Relaxed crystal structures

Hf3Fe8Ga (R3m), relaxed in r2SCAN:
{"group": "R3m", "cell": {"a": 4.919, "c": 24.044}, "sites": [["Hf", "3a", 0, 0, 0], ["Hf", "3a", 0, 0, 0.1274], ["Hf", "3a", 0, 0, 0.5064], ["Fe", "3a", 0, 0, 0.3146], ["Fe", "3a", 0, 0, 0.8149], ["Fe", "9b", 0.1664, 0.8336, 0.3979], ["Fe", "9b", 0.1676, 0.8324, 0.8987], ["Ga", "3a", 0, 0, 0.6299]]}

Hf3Fe8Ga (P3m1), relaxed in r2SCAN:
{"group": "P3m1", "cell": {"a": 4.926, "c": 8.007}, "sites": [["Ga", "1b", "1/3", "2/3", 0.063], ["Hf", "1b", "1/3", "2/3", 0.4339], ["Hf", "1c", "2/3", "1/3", 0.5698], ["Hf", "1c", "2/3", "1/3", 0.9525], ["Fe", "1a", 0, 0, 0.0089], ["Fe", "1a", 0, 0, 0.5087], ["Fe", "3d", 0.8331, 0.1669, 0.257], ["Fe", "3d", 0.1688, 0.8312, 0.7583]]}
